Relaxed structures from a DFT study of an O vacancy holding one H in amorphous Ga-Zn oxide (Ga:Zn = 1:2)

They can include metastable forms and reference structures, such as a clean host or a free molecule. Learned potentials proposed many of the starting structures, and made any amorphous part.

A periodic cell (Ga24HO83Zn48, charge +1), relaxed in r2SCAN:
156
Lattice="12.67 0 0 0 12.67 0 0 0 12.67" pbc="T T T"
O 9.72 7.562 0.001
Ga 0.453 9.031 0.037
Zn 3.373 10.568 0.138
O 8.556 10.146 0.211
O 11.816 10.298 0.54
Zn 5.75 0.862 0.63
O 7.288 12.41 0.568
O 6.505 7.788 0.667
O 4.199 12.263 0.661
Zn 7.16 5.978 0.922
Zn 10.202 9.307 0.961
Zn 8.972 3.771 1.092
Ga 10.11 0.659 1.202
O 11.988 0.854 1.166
Zn 1.036 6.02 1.198
Ga 10.287 6.314 1.31
O 1.277 7.974 1.387
Zn 7.163 10.733 1.414
Zn 4.333 5.532 1.494
O 9.028 2.021 1.796
Zn 12.098 11.649 1.93
O 2.83 10.325 2.01
O 8.783 5.521 2.09
O 2.613 5.336 2.17
O 11.935 5.801 2.151
O 5.947 1.386 2.44
O 5.88 5.931 2.517
O 10.478 8.061 2.505
Zn 4.352 11.447 2.497
O 10.128 11.959 2.488
Zn 5.798 8.036 2.67
Ga 2.318 8.775 2.747
O 5.924 10.227 2.668
Ga 7.618 1.771 3.015
Zn 12.2 7.503 3.347
Zn 7.397 5.116 3.446
O 3.91 8.106 3.53
O 0.343 11.362 3.514
Zn 12.053 4.535 3.652
Ga 2.79 4.633 3.816
Zn 4.768 1.662 3.881
O 3.711 12.553 3.949
O 7.316 3.293 3.955
O 7.354 8.238 3.956
Zn 9.385 8.544 3.969
Zn 1.822 12.42 3.961
O 0.995 8.601 4.055
O 3.631 3.098 4.228
Ga 9.598 12.11 4.237
O 8.133 0.559 4.304
Zn 6.844 10.174 4.379
O 1.094 4.09 4.47
O 10.609 3.761 4.597
Ga 0.118 10.086 4.806
O 8.826 10.492 4.79
O 12.023 6.306 4.992
O 11.198 9.236 5.248
O 1.195 0.948 5.336
Zn 10.351 2.108 5.336
O 8.111 5.55 5.291
O 3.088 5.796 5.272
Ga 3.82 7.555 5.282
Zn 2.125 2.558 5.402
O 10.641 0.258 5.522
Zn 10.096 5.36 5.537
Ga 7.371 7.243 5.547
Zn 4.416 12.143 5.733
O 5.514 1.223 5.796
Zn 7.509 3.718 5.81
Zn 1.052 5.557 5.792
O 5.764 10.76 5.815
O 5.567 7.051 5.899
O 9.111 7.891 5.974
Zn 7.457 0.935 6.098
O 0.999 10.871 6.216
Zn 11.697 7.615 6.381
Ga 9.513 9.701 6.376
Zn 4.824 5.389 6.624
O 8.783 2.469 6.654
O 2.834 8.168 6.689
Ga 1.424 12.617 6.85
O 5.938 3.858 6.937
Ga 4.801 2.284 7.128
O 3.047 2.76 7.121
O 3.222 12.421 7.213
Zn 11.125 12.399 7.341
O 10.645 5.91 7.352
Zn 1.742 9.567 7.399
Ga 6.58 10.805 7.432
O 7.625 12.349 7.535
O 7.973 9.596 7.625
O 10.554 10.554 7.634
O 0.953 5.247 7.716
O 0.092 8.362 7.815
Zn 2.246 6.921 8.048
O 0.153 0.264 8.13
H 7.448 6.721 8.108
O 3.747 5.634 8.152
Ga 9.676 2.628 8.307
O 11.435 3.158 8.253
Zn 2.519 4.047 8.387
Ga 11.89 4.936 8.375
Zn 9.247 6.649 8.395
O 5.67 1.941 8.73
Ga 11.566 9.404 8.735
O 10.048 0.841 8.762
Zn 6.729 3.586 8.809
O 5.463 10.676 8.839
Zn 3.745 11.624 8.883
O 2.342 10.247 9.126
Ga 8.477 12.62 9.122
O 10.089 8.311 9.251
Ga 8.636 9.474 9.351
Zn 12.189 1.473 9.496
O 8.549 3.46 9.458
Ga 6.926 6.626 9.75
O 5.996 4.927 9.987
Ga 4.09 5.736 10.02
O 2.445 7.051 10.036
O 11.764 5.635 10.072
O 5.213 7.31 10.084
Zn 5.515 9.33 10.119
O 8.929 11.093 10.142
O 3.072 4.157 10.232
O 12.011 10.291 10.197
Ga 5.587 1.028 10.308
O 8.699 6.239 10.281
Zn 1.083 11.186 10.26
O 4.038 0.055 10.425
O 7.378 8.605 10.375
O 7.331 0.384 10.51
Zn 2.72 8.893 10.529
Zn 0.82 6.439 10.836
Zn 10.618 7.161 10.936
O 0.21 0.006 11.067
O 12.221 2.555 11.097
Zn 8.802 4.503 11.104
Zn 11.299 11.488 11.487
Zn 11.827 4.322 11.639
O 12.356 7.714 11.728
O 4.338 9.268 11.679
O 5.243 2.092 11.836
Zn 2.149 3.647 11.769
Zn 5.699 3.973 11.755
O 1.734 10.025 11.844
Ga 8.293 11.883 11.812
Zn 3.345 0.809 12.053
Zn 4.981 7.513 12.144
O 0.918 5.034 12.241
Zn 7.98 8.388 12.224
O 9.934 12.664 12.167
Ga 0.254 1.354 12.321
O 4.52 5.599 12.261
O 1.975 1.961 12.612
O 7.439 4.354 12.567
O 10.236 4.755 12.603

A periodic cell (Ga24HO83Zn48, charge +1), relaxed in HSE06:
156
Lattice="12.67 0 0 0 12.67 0 0 0 12.67" pbc="T T T"
Ga 0.465 9.03 0.046
Zn 3.382 10.553 0.134
O 8.567 10.136 0.205
Zn 5.75 0.853 0.64
O 11.825 10.29 0.551
O 7.269 12.383 0.551
O 6.518 7.783 0.657
O 4.195 12.257 0.662
Zn 7.158 5.97 0.927
Zn 10.21 9.295 0.957
Zn 8.97 3.769 1.079
Ga 10.113 0.665 1.202
O 11.987 0.86 1.155
Zn 1.042 6.011 1.213
Ga 10.288 6.305 1.31
O 1.285 7.967 1.384
Zn 7.16 10.71 1.394
Zn 4.34 5.518 1.506
O 9.026 2.019 1.791
Zn 12.096 11.659 1.933
O 2.845 10.294 2
O 8.787 5.517 2.081
O 2.621 5.322 2.181
O 11.932 5.801 2.153
O 5.955 1.43 2.432
O 5.889 5.935 2.522
O 10.464 8.055 2.507
Zn 4.343 11.428 2.495
O 10.135 11.977 2.494
Zn 5.805 8.033 2.68
Ga 2.317 8.763 2.749
O 5.933 10.219 2.667
Ga 7.622 1.784 3.018
Zn 12.184 7.503 3.354
Zn 7.415 5.125 3.45
O 3.903 8.097 3.539
O 0.361 11.361 3.502
Zn 12.056 4.527 3.652
Ga 2.785 4.624 3.824
Zn 4.76 1.652 3.871
O 3.713 12.545 3.943
O 7.342 3.303 3.958
O 7.355 8.242 3.973
O 0.984 8.608 4.041
Zn 9.386 8.559 3.978
Zn 1.817 12.448 3.957
O 3.613 3.083 4.211
Ga 9.595 12.12 4.235
O 8.134 0.568 4.3
Zn 6.836 10.176 4.383
O 1.094 4.094 4.479
O 10.614 3.765 4.598
Ga 0.119 10.093 4.794
O 8.822 10.506 4.79
O 12.023 6.313 5
O 11.192 9.255 5.231
O 1.198 0.951 5.343
Zn 10.337 2.115 5.342
O 8.118 5.565 5.298
O 3.097 5.789 5.271
Ga 3.821 7.546 5.287
Zn 2.126 2.561 5.415
O 10.637 0.263 5.514
Zn 10.107 5.36 5.542
Ga 7.375 7.249 5.558
Zn 4.411 12.147 5.733
O 5.512 1.227 5.796
Zn 7.517 3.731 5.811
Zn 1.049 5.558 5.795
O 5.763 10.767 5.82
O 5.571 7.058 5.907
O 9.112 7.908 5.982
Zn 7.453 0.927 6.097
O 0.995 10.868 6.208
Zn 11.678 7.635 6.373
Ga 9.5 9.716 6.374
Zn 4.833 5.391 6.628
O 8.782 2.473 6.658
O 2.821 8.153 6.684
Ga 1.418 12.608 6.846
O 5.945 3.858 6.934
Ga 4.811 2.288 7.128
O 3.062 2.762 7.124
O 3.209 12.411 7.209
Zn 11.114 12.407 7.339
O 10.645 5.903 7.359
Zn 1.729 9.559 7.394
Ga 6.571 10.807 7.435
O 7.609 12.351 7.543
O 7.967 9.607 7.625
O 10.542 10.559 7.626
O 0.954 5.243 7.718
O 0.064 8.384 7.807
O 0.147 0.274 8.115
H 7.437 6.72 8.101
Zn 2.272 6.906 8.055
O 3.76 5.62 8.159
Ga 9.673 2.629 8.311
O 11.426 3.164 8.26
Zn 2.526 4.041 8.395
Ga 11.894 4.938 8.375
Zn 9.262 6.649 8.414
O 5.668 1.945 8.732
Ga 11.548 9.418 8.732
O 10.03 0.844 8.757
Zn 6.728 3.585 8.811
O 5.451 10.662 8.831
Zn 3.739 11.619 8.881
O 2.331 10.245 9.122
Ga 8.466 12.623 9.123
O 10.081 8.322 9.257
Ga 8.624 9.476 9.348
Zn 12.194 1.476 9.493
O 8.549 3.462 9.454
Ga 6.92 6.618 9.743
O 5.994 4.924 9.989
Ga 4.094 5.728 10.024
O 2.453 7.047 10.037
O 11.769 5.634 10.07
O 5.218 7.297 10.085
Zn 5.521 9.322 10.116
O 8.901 11.094 10.137
O 3.067 4.163 10.242
O 11.988 10.307 10.188
Ga 5.584 1.032 10.306
O 8.685 6.243 10.28
Zn 1.067 11.168 10.268
O 4.036 0.067 10.412
O 7.377 8.602 10.369
O 7.327 0.389 10.508
Zn 2.717 8.895 10.524
Zn 0.828 6.435 10.842
Zn 10.642 7.173 10.936
O 0.21 0.008 11.07
O 12.246 2.558 11.095
Zn 8.795 4.509 11.101
Zn 11.309 11.492 11.508
Zn 11.833 4.321 11.638
O 12.377 7.734 11.711
O 4.337 9.258 11.667
O 5.244 2.084 11.837
Zn 2.142 3.649 11.778
Zn 5.7 3.968 11.759
O 1.733 10.024 11.844
Ga 8.292 11.885 11.808
Zn 3.362 0.815 12.056
Zn 4.997 7.508 12.136
O 0.917 5.037 12.249
Zn 7.995 8.381 12.214
O 9.926 12.66 12.176
Ga 0.262 1.354 12.317
O 4.533 5.594 12.278
O 1.977 1.956 12.612
O 7.439 4.349 12.565
O 10.239 4.748 12.599
O 9.737 7.55 12.668

A periodic cell (Ga24O84Zn48), relaxed in r2SCAN:
156
Lattice="12.67 0 0 0 12.67 0 0 0 12.67" pbc="T T T"
Ga 0.51 9.061 0.067
O 8.661 9.939 0.063
O 6.721 11.689 0.131
Zn 3.382 10.614 0.158
O 6.697 7.914 0.416
O 11.825 10.274 0.567
Zn 5.777 0.588 0.68
O 4.035 12.314 0.818
Zn 7.179 6.108 0.911
Zn 10.216 9.241 0.976
Zn 6.89 9.958 1
O 11.949 0.858 1.132
Zn 8.863 3.776 1.102
Ga 10.091 0.654 1.194
Zn 1.039 6.003 1.233
Ga 10.313 6.239 1.304
O 1.268 7.951 1.402
Zn 4.322 5.621 1.503
O 8.94 1.991 1.715
Zn 12.09 11.653 1.935
O 2.897 10.211 2.028
O 8.76 5.55 2.081
O 2.619 5.299 2.155
O 11.936 5.76 2.171
O 6.074 1.173 2.475
O 5.897 6.108 2.473
O 10.426 8.002 2.524
O 10.152 11.999 2.508
Zn 4.417 11.304 2.552
O 5.947 10.014 2.666
Ga 2.301 8.716 2.795
Ga 7.642 1.85 3.065
Zn 5.709 7.997 3.123
Zn 12.15 7.484 3.386
Zn 7.383 5.278 3.497
O 0.43 11.366 3.459
Zn 12.004 4.446 3.633
O 3.816 8.039 3.667
Zn 4.786 1.644 3.81
Ga 2.706 4.591 3.813
O 7.199 3.399 3.898
Zn 1.898 12.425 3.923
O 3.783 12.518 3.935
Zn 9.302 8.344 3.994
O 3.591 3.047 4.128
O 0.946 8.582 4.061
O 7.36 8.199 4.279
Ga 9.653 12.132 4.257
O 8.382 0.825 4.407
Zn 6.89 10.189 4.36
O 10.529 3.7 4.539
O 1.018 3.991 4.459
Ga 0.149 10.123 4.779
O 8.8 10.576 4.773
O 11.927 6.283 5.008
O 2.806 5.8 5.218
O 11.206 9.361 5.18
O 1.253 0.907 5.326
Zn 10.248 2.044 5.306
O 8.158 5.588 5.291
Zn 2.153 2.534 5.404
Ga 3.735 7.391 5.394
O 10.741 0.22 5.542
Zn 10.111 5.292 5.556
O 5.549 1.277 5.788
Zn 7.543 3.761 5.777
Zn 0.933 5.525 5.781
O 5.521 6.977 5.815
O 5.805 10.862 5.764
Zn 4.427 12.201 5.755
Ga 7.446 7.222 5.976
O 9.341 7.883 6.016
Zn 7.467 0.982 6.147
O 1.047 10.846 6.207
Ga 9.572 9.756 6.279
Zn 11.509 7.644 6.354
O 8.801 2.518 6.698
O 2.851 8.131 6.803
Ga 1.45 12.585 6.845
O 6.054 3.841 7.015
Ga 4.859 2.334 7.146
O 3.088 2.737 7.108
Zn 5.335 5.615 7.122
O 3.242 12.425 7.236
O 10.638 5.775 7.399
Zn 1.7 9.515 7.417
Ga 6.59 10.845 7.392
Zn 11.148 12.395 7.372
O 7.961 9.592 7.463
O 7.65 12.378 7.553
O 0.979 5.218 7.732
O 10.507 10.565 7.654
O 7.353 6.601 7.837
O 0.009 8.359 7.75
O 0.195 0.221 8.149
Zn 2.261 6.843 8.08
O 3.81 5.604 8.211
Ga 9.715 2.657 8.333
O 11.495 3.12 8.311
Zn 2.582 4.028 8.365
Ga 11.935 4.904 8.408
Zn 9.263 6.52 8.465
Ga 11.544 9.406 8.716
O 10.074 0.86 8.778
O 5.661 1.945 8.786
O 5.463 10.703 8.793
Zn 6.788 3.552 8.891
Zn 3.735 11.63 8.911
O 2.309 10.253 9.135
Ga 8.499 12.649 9.15
O 10.089 8.282 9.242
Ga 8.637 9.471 9.185
Zn 12.209 1.469 9.487
O 8.619 3.521 9.5
Ga 6.822 6.659 9.658
O 5.948 4.904 10.014
O 11.781 5.625 10.101
Ga 4.059 5.728 10.113
O 2.464 7.051 10.06
O 5.154 7.338 10.079
Zn 5.517 9.404 10.133
O 8.9 11.059 10.069
O 7.345 8.653 10.192
O 11.961 10.288 10.192
O 2.988 4.168 10.255
O 8.543 6.328 10.349
Zn 1.03 11.185 10.256
Ga 5.633 0.994 10.356
O 4.072 0.028 10.477
O 7.397 0.442 10.54
Zn 2.71 8.909 10.546
Zn 0.897 6.363 10.876
Zn 10.836 7.267 10.872
O 12.344 2.586 11.08
Zn 8.769 4.587 11.141
O 0.102 12.659 11.062
Zn 11.219 11.445 11.51
O 12.54 7.798 11.619
Zn 2.038 3.582 11.744
Zn 11.787 4.299 11.655
O 4.342 9.308 11.688
Zn 5.688 3.935 11.785
Ga 8.216 11.654 11.788
O 5.298 2.023 11.929
Zn 8.246 8.149 11.863
O 1.749 10.093 11.859
Zn 3.404 0.848 12.095
Zn 5.047 7.556 12.117
O 9.788 12.551 12.231
Ga 0.256 1.324 12.311
O 0.872 5.007 12.289
O 4.524 5.65 12.266
O 1.964 1.923 12.64
O 7.387 4.426 12.6
O 10.202 4.675 12.629
O 9.937 7.47 12.614

A periodic cell (Ga24HO83Zn48, net moment 1 μB), relaxed in r2SCAN:
156
Lattice="12.67 0 0 0 12.67 0 0 0 12.67" pbc="T T T"
O 7.336 4.332 0.01
O 10.067 7.552 0.032
Zn 3.371 10.65 0.09
O 6.685 11.685 0.108
O 8.656 9.956 0.15
O 6.612 7.941 0.546
O 11.812 10.322 0.538
Zn 5.777 0.594 0.708
O 4.018 12.336 0.813
Zn 7.13 6.076 0.868
Zn 6.868 9.993 1.026
O 11.968 0.931 1.112
Zn 8.865 3.781 1.133
Zn 10.236 9.298 1.076
Ga 10.119 0.67 1.228
Zn 1.019 6.043 1.215
Ga 10.317 6.241 1.308
O 1.12 8.001 1.402
Zn 4.305 5.622 1.5
O 8.974 2.005 1.728
O 2.953 10.159 1.938
Zn 12.146 11.714 1.877
O 8.742 5.582 2.07
O 2.589 5.326 2.153
O 11.938 5.762 2.176
O 6.158 1.09 2.513
O 5.87 6.084 2.497
Zn 4.383 11.316 2.526
O 10.229 12.01 2.515
O 10.429 8.018 2.607
O 5.901 10.016 2.683
Ga 2.186 8.791 2.761
Zn 5.646 8.019 2.942
Ga 7.721 1.798 3.095
O 0.64 11.47 3.294
Zn 7.374 5.214 3.448
Zn 12.169 7.488 3.361
Zn 12.027 4.443 3.617
O 3.7 8.004 3.579
Zn 4.896 1.63 3.845
Ga 2.721 4.53 3.754
O 7.177 3.356 3.895
O 3.861 12.526 3.949
Zn 1.987 12.585 3.885
Zn 9.27 8.233 4.042
O 3.656 3.026 4.108
O 0.824 8.735 4.06
O 7.346 8.198 4.216
Ga 9.907 11.97 4.332
O 8.579 0.858 4.412
O 1.05 3.953 4.424
Zn 6.846 10.219 4.354
O 10.516 3.717 4.477
Ga 0.118 10.375 4.673
O 10.974 10.313 4.79
O 12.053 6.265 4.992
O 8.546 10.831 5.012
Zn 10.174 2.054 5.244
O 1.287 0.954 5.334
O 2.933 5.642 5.274
O 8.137 5.603 5.281
Ga 3.626 7.412 5.3
Zn 2.226 2.542 5.417
Zn 10.105 5.22 5.548
O 10.833 0.325 5.6
O 5.338 6.775 5.726
O 5.62 1.191 5.798
Zn 7.483 3.736 5.773
Zn 0.983 5.396 5.807
Ga 7.13 7.165 5.782
O 5.705 10.68 5.83
Zn 4.463 12.129 5.765
O 9.845 8.092 5.981
Zn 7.581 0.864 6.094
Ga 9.62 9.944 6.25
O 1.07 10.916 6.16
Zn 11.698 7.46 6.459
Zn 4.631 5.149 6.568
O 8.754 2.549 6.709
O 2.695 8.089 6.69
Ga 1.486 12.627 6.851
O 5.958 3.81 6.96
O 3.174 2.873 7.075
Ga 4.877 2.19 7.17
O 3.297 12.544 7.245
O 10.562 5.837 7.349
Zn 1.68 9.559 7.358
Ga 6.631 10.766 7.387
Zn 11.204 12.464 7.394
O 8.055 9.554 7.535
O 7.642 12.335 7.58
O 0.894 5.207 7.749
Zn 9.097 7.131 7.682
O 10.593 10.623 7.651
O 0.025 8.402 7.763
Zn 2.207 6.868 8.08
O 0.263 0.273 8.181
O 3.721 5.608 8.165
Ga 9.647 2.683 8.347
O 11.423 3.159 8.314
H 7.568 6.567 8.31
Zn 2.508 4.02 8.431
Ga 11.812 4.943 8.419
Ga 11.513 9.411 8.734
O 10.059 0.898 8.8
O 5.672 1.931 8.811
Zn 6.719 3.6 8.84
O 5.478 10.681 8.784
Zn 3.766 11.63 8.892
O 2.295 10.293 9.074
O 10.038 8.25 9.184
Ga 8.508 12.644 9.163
Ga 8.634 9.503 9.296
Zn 12.205 1.53 9.479
O 8.555 3.581 9.505
Ga 6.922 6.615 9.852
O 5.935 4.885 10.044
Ga 4.098 5.742 10.03
O 2.473 7.073 10.033
O 11.732 5.641 10.108
O 5.214 7.319 10.081
Zn 5.526 9.395 10.135
O 8.973 11.091 10.127
O 11.944 10.338 10.174
Zn 1.007 11.242 10.2
O 3.025 4.179 10.271
O 7.353 8.717 10.303
Ga 5.646 0.969 10.378
O 4.073 0.017 10.475
Zn 2.674 8.943 10.503
O 7.407 0.43 10.554
Zn 0.87 6.41 10.832
O 8.389 6.416 10.928
Zn 10.726 7.221 10.867
O 0.078 0.036 11.044
O 12.439 2.662 11.05
Zn 8.722 4.549 11.189
O 12.508 7.878 11.456
Zn 11.196 11.487 11.496
O 4.304 9.305 11.645
Zn 2.012 3.624 11.736
Zn 11.777 4.328 11.661
Zn 5.65 3.918 11.806
O 1.721 10.128 11.81
Ga 8.223 11.668 11.832
O 5.286 1.999 11.944
Zn 8.245 8.142 12.02
Zn 3.413 0.883 12.085
Zn 5.022 7.575 12.121
Ga 0.275 1.365 12.292
O 0.867 5.073 12.263
O 4.546 5.662 12.29
O 9.78 12.582 12.264
O 1.98 1.961 12.641
Ga 0.444 9.092 12.646
O 10.205 4.673 12.654

A periodic cell (Ga24HO83Zn48, net moment 1 μB), relaxed in HSE06:
156
Lattice="12.67 0 0 0 12.67 0 0 0 12.67" pbc="T T T"
O 7.339 4.325 0.007
O 10.068 7.538 0.027
O 8.663 9.949 0.14
Zn 3.379 10.627 0.091
O 6.707 11.685 0.118
O 6.62 7.931 0.53
O 11.822 10.312 0.551
Zn 5.786 0.587 0.709
O 4.029 12.32 0.803
Zn 7.129 6.068 0.873
Zn 6.876 9.985 1.02
O 11.966 0.932 1.105
Zn 8.868 3.774 1.12
Zn 10.239 9.283 1.064
Ga 10.12 0.673 1.23
Zn 1.021 6.029 1.227
Ga 10.316 6.229 1.299
O 1.13 7.99 1.406
Zn 4.312 5.606 1.511
O 8.98 2.005 1.737
O 2.966 10.135 1.935
Zn 12.144 11.72 1.885
O 8.746 5.575 2.06
O 2.596 5.314 2.163
O 11.932 5.759 2.176
O 6.158 1.119 2.505
O 5.875 6.087 2.501
Zn 4.375 11.307 2.525
O 10.237 12.024 2.521
O 10.417 8.02 2.609
O 5.908 10.014 2.679
Ga 2.185 8.785 2.765
Zn 5.642 8.021 2.959
Ga 7.723 1.801 3.098
O 0.655 11.465 3.287
Zn 7.39 5.218 3.448
Zn 12.155 7.49 3.361
Zn 12.027 4.436 3.616
O 3.694 8.005 3.592
Zn 4.886 1.62 3.842
Ga 2.717 4.523 3.76
O 7.197 3.361 3.895
O 3.853 12.52 3.944
Zn 1.976 12.609 3.884
Zn 9.267 8.272 4.047
O 0.817 8.741 4.049
O 3.64 3.015 4.098
O 7.341 8.201 4.219
Ga 9.911 11.969 4.332
O 8.565 0.85 4.413
O 1.05 3.958 4.429
Zn 6.84 10.22 4.358
O 10.525 3.724 4.492
Ga 0.126 10.381 4.667
O 10.987 10.323 4.8
O 12.055 6.275 4.996
O 8.564 10.806 4.985
Zn 10.152 2.057 5.241
O 1.287 0.958 5.34
O 2.939 5.641 5.27
O 8.137 5.614 5.286
Ga 3.623 7.409 5.306
Zn 2.224 2.547 5.427
Zn 10.111 5.238 5.544
O 10.822 0.331 5.592
O 5.338 6.8 5.743
O 5.611 1.199 5.801
Zn 7.486 3.747 5.771
Zn 0.984 5.402 5.802
Ga 7.132 7.176 5.783
O 5.713 10.699 5.83
Zn 4.455 12.136 5.763
O 9.842 8.104 5.983
Zn 7.571 0.867 6.099
O 1.07 10.917 6.155
Ga 9.621 9.95 6.253
Zn 11.689 7.47 6.461
Zn 4.645 5.168 6.574
O 8.748 2.553 6.711
O 2.68 8.079 6.688
Ga 1.478 12.625 6.849
O 5.958 3.816 6.955
O 3.175 2.858 7.086
Ga 4.882 2.203 7.17
O 3.281 12.528 7.24
O 10.571 5.842 7.352
Zn 1.674 9.56 7.357
Ga 6.627 10.768 7.389
Zn 11.192 12.479 7.389
O 8.052 9.565 7.533
O 7.634 12.335 7.584
O 0.892 5.206 7.746
Zn 9.112 7.131 7.7
O 10.581 10.636 7.652
O 0.007 8.427 7.76
Zn 2.218 6.86 8.085
O 0.252 0.291 8.164
O 3.724 5.6 8.167
Ga 9.642 2.685 8.347
O 11.411 3.168 8.324
H 7.549 6.56 8.297
Zn 2.51 4.018 8.431
Ga 11.815 4.945 8.418
Ga 11.502 9.43 8.731
O 10.04 0.904 8.797
O 5.675 1.936 8.807
Zn 6.719 3.603 8.838
O 5.466 10.666 8.77
Zn 3.761 11.627 8.89
O 2.29 10.29 9.077
O 10.036 8.265 9.188
Ga 8.498 12.646 9.164
Ga 8.627 9.508 9.29
Zn 12.204 1.531 9.48
O 8.553 3.581 9.5
Ga 6.918 6.609 9.847
O 5.931 4.883 10.043
Ga 4.101 5.734 10.027
O 2.475 7.067 10.034
O 11.742 5.642 10.105
O 5.214 7.306 10.077
Zn 5.53 9.383 10.121
O 8.952 11.092 10.122
O 11.929 10.337 10.178
Zn 1 11.217 10.222
O 3.022 4.184 10.274
O 7.353 8.709 10.287
Ga 5.644 0.977 10.373
O 4.072 0.035 10.46
Zn 2.675 8.94 10.501
O 7.398 0.428 10.551
Zn 0.876 6.409 10.841
O 8.379 6.414 10.919
Zn 10.749 7.231 10.866
O 0.086 0.034 11.051
O 12.44 2.654 11.056
Zn 8.716 4.553 11.186
O 12.521 7.879 11.468
Zn 11.212 11.489 11.518
O 4.306 9.296 11.63
Zn 2.01 3.623 11.739
Zn 11.785 4.326 11.655
Zn 5.652 3.919 11.808
O 1.722 10.114 11.819
Ga 8.231 11.664 11.832
O 5.289 1.996 11.941
Zn 8.246 8.138 12.008
Zn 3.429 0.883 12.091
Zn 5.033 7.569 12.109
Ga 0.28 1.363 12.291
O 0.869 5.07 12.269
O 4.556 5.656 12.305
O 9.78 12.577 12.273
O 1.982 1.955 12.633
O 10.21 4.665 12.648
Ga 0.452 9.084 12.661

A periodic cell (Ga24HO83Zn48, charge -1), relaxed in r2SCAN:
156
Lattice="12.67 0 0 0 12.67 0 0 0 12.67" pbc="T T T"
O 7.297 4.385 0.014
Ga 0.47 9.094 0.095
O 8.65 9.932 0.07
Zn 3.433 10.597 0.097
O 6.672 11.634 0.104
O 6.639 7.929 0.454
O 11.793 10.312 0.554
Zn 5.771 0.514 0.75
Zn 7.126 6.117 0.9
O 4.002 12.28 0.874
Zn 10.2 9.26 0.968
Zn 6.888 9.921 0.994
O 11.93 0.936 1.107
Zn 8.833 3.814 1.127
Ga 10.079 0.695 1.194
Zn 1.003 6.037 1.218
Ga 10.294 6.266 1.26
Zn 4.291 5.682 1.501
O 1.078 7.998 1.566
O 8.937 2.035 1.698
O 3.116 9.971 1.924
Zn 12.091 11.715 1.9
O 8.731 5.608 2.059
O 11.899 5.757 2.11
O 2.587 5.393 2.177
O 6.153 1.099 2.517
O 5.853 6.142 2.5
O 10.431 8.015 2.515
O 10.2 12.068 2.5
Zn 4.43 11.233 2.566
O 5.996 9.987 2.701
Ga 2.256 8.752 2.885
Ga 7.7 1.845 3.085
Zn 5.671 8.034 3.125
O 0.735 11.442 3.196
Zn 12.214 7.548 3.271
Zn 7.347 5.263 3.47
Zn 12.024 4.495 3.591
Zn 4.886 1.651 3.848
Ga 2.723 4.58 3.779
O 3.773 8.046 3.759
Zn 2.028 12.615 3.823
O 7.112 3.385 3.88
O 3.896 12.497 3.931
O 3.601 3.017 4.038
Zn 9.294 8.181 3.991
O 0.852 8.762 4.144
O 7.402 8.193 4.322
Ga 9.929 12.078 4.318
O 8.58 0.94 4.408
O 10.502 3.781 4.436
O 1.032 3.963 4.404
Zn 6.949 10.223 4.368
Ga 0.184 10.442 4.654
O 11.048 10.486 4.729
O 12.062 6.3 4.893
O 8.6 10.938 5.018
Zn 10.162 2.147 5.236
O 8.147 5.578 5.237
O 2.833 5.723 5.244
O 1.314 0.938 5.283
Zn 2.186 2.576 5.378
Ga 3.723 7.333 5.444
Zn 10.097 5.272 5.534
O 10.852 0.438 5.582
O 5.602 1.216 5.782
Zn 7.451 3.762 5.766
Zn 0.959 5.445 5.769
O 5.478 6.803 5.842
O 10.034 8.225 5.839
O 5.781 10.727 5.809
Zn 4.492 12.124 5.751
Ga 7.324 7.201 5.993
Zn 7.572 0.919 6.081
Ga 9.732 10.033 6.186
O 1.129 10.943 6.159
Zn 11.792 7.511 6.373
O 8.764 2.606 6.704
O 2.854 8.108 6.835
Ga 1.536 12.667 6.832
O 5.992 3.719 7.048
O 3.08 2.748 7.091
Ga 4.815 2.173 7.167
Zn 5.205 5.463 7.176
O 3.334 12.524 7.241
O 10.631 5.924 7.3
Zn 1.747 9.569 7.333
Zn 11.257 12.546 7.348
Ga 6.678 10.838 7.381
O 8.19 9.757 7.506
Zn 9.134 7.252 7.57
O 10.753 10.681 7.586
O 7.613 12.454 7.611
O 0.903 5.246 7.719
O 0.103 8.396 7.741
O 0.301 0.37 8.136
Zn 2.189 6.856 8.118
H 6.729 5.991 8.154
Ga 9.641 2.728 8.341
O 11.405 3.235 8.34
O 3.712 5.589 8.273
Zn 2.505 4.007 8.361
Ga 11.828 5.018 8.396
Ga 11.582 9.436 8.676
O 5.466 10.653 8.721
O 10.089 0.946 8.785
O 5.553 1.815 8.833
Zn 6.683 3.399 8.937
Zn 3.764 11.596 8.886
O 10.094 8.293 9.149
O 2.272 10.292 9.104
Ga 8.551 0.007 9.166
Ga 8.689 9.553 9.266
Zn 12.2 1.571 9.449
O 8.51 3.507 9.554
Ga 6.694 6.263 9.709
O 5.731 4.635 10.136
O 11.752 5.682 10.107
O 2.43 7.07 10.089
O 5.187 7.236 10.122
Zn 5.519 9.328 10.052
O 9.116 11.144 10.109
Ga 3.949 5.681 10.198
O 11.982 10.197 10.229
O 2.793 4.178 10.253
O 7.365 8.917 10.28
Zn 1.003 11.196 10.275
Ga 5.608 0.862 10.402
O 7.385 0.363 10.545
Zn 2.662 8.94 10.518
O 4.049 12.567 10.536
O 8.239 6.387 10.634
Zn 10.834 7.335 10.821
Zn 0.878 6.351 10.903
O 0.001 0 10.999
O 12.431 2.648 11.06
Zn 8.7 4.608 11.169
Zn 11.118 11.436 11.422
Zn 11.739 4.327 11.641
O 4.31 9.293 11.59
Zn 1.881 3.506 11.719
O 12.539 7.773 11.694
Zn 8.177 8.075 11.828
Ga 8.209 11.625 11.808
Zn 5.626 3.809 11.904
O 1.729 10.104 11.88
O 5.26 1.902 11.979
Zn 3.395 0.804 12.131
Zn 5.03 7.569 12.104
Ga 0.219 1.298 12.272
O 0.823 5.002 12.316
O 4.427 5.663 12.274
O 9.751 12.579 12.25
O 1.933 1.855 12.638
O 10.145 4.677 12.596
O 9.947 7.501 12.58
